Relaxed structures from a DFT study of rutile TiO2; (101) film clamped to the lattice of SnO2

They can include metastable forms, forms that only their symmetry keeps from distorting, and reference structures, such as a clean host or a free molecule. Many lattices were held, and may come from another functional. Learned potentials proposed many of the starting structures, and made any amorphous part.

A crystal, started in the rutile structure (16 O and 8 Ti atoms), loosely relaxed in PBEsol while clamped as a (101) film:
24
Lattice="4.7739 4.7689 -0.2958 4.7739 -4.769 -0.2958 -4.7837 0.0001 -5.5355" pbc="T T T"
O 3.248 -1.446 -5.994
Ti -0.232 0.027 -5.801
O -1.48 -1.442 -5.728
Ti -4.605 0.013 -5.538
O 3.819 0.948 -4.611
Ti 2.361 -2.155 -4.518
Ti 2.35 2.209 -4.503
O 0.886 -0.903 -4.391
O 0.893 3.905 -4.389
O -0.94 0.914 -4.332
Ti 4.862 0.19 -3.206
O 3.267 -1.479 -3.07
O 3.28 3.334 -3.087
O 1.43 -3.274 -3.008
O 1.475 1.502 -3.028
Ti -0.151 -0.149 -2.906
O 5.677 -0.911 -1.796
O 3.824 -3.842 -1.713
O 3.864 0.921 -1.728
Ti 2.53 -2.488 -1.597
Ti 2.192 2.518 -1.579
O 0.88 -0.868 -1.472
O 6.215 -3.274 -0.404
O 6.249 1.496 -0.417

A crystal, started in the rutile structure (TiO2), relaxed in PBEsol while clamped as a (101) film:
{"group": "Pc", "cell": {"a": 2.929, "b": 4.769, "c": 5.413, "beta": 118.81}, "sites": [["O", "2a", 0.2914, 0.4472, 0.2968], ["O", "2a", 0.6667, 0.0631, 0.6823], ["Ti", "2a", 0.0445, 0.2597, 0.523]]}

A crystal, started in the rutile structure (TiO2), relaxed in r2SCAN+rVV10 while clamped as a (101) film:
{"group": "Pc", "cell": {"a": 2.94, "b": 4.747, "c": 5.405, "beta": 119.2}, "sites": [["O", "2a", 0.2925, 0.4462, 0.2969], ["O", "2a", 0.67, 0.0616, 0.6851], ["Ti", "2a", 0.0401, 0.2574, 0.52]]}

A crystal, started in the rutile structure (TiO2), relaxed in LDA while clamped as a (101) film:
{"group": "Pc", "cell": {"a": 2.906, "b": 4.724, "c": 5.344, "beta": 118.69}, "sites": [["O", "2a", 0.2935, 0.4459, 0.2971], ["O", "2a", 0.669, 0.0603, 0.6873], ["Ti", "2a", 0.04, 0.256, 0.5176]]}
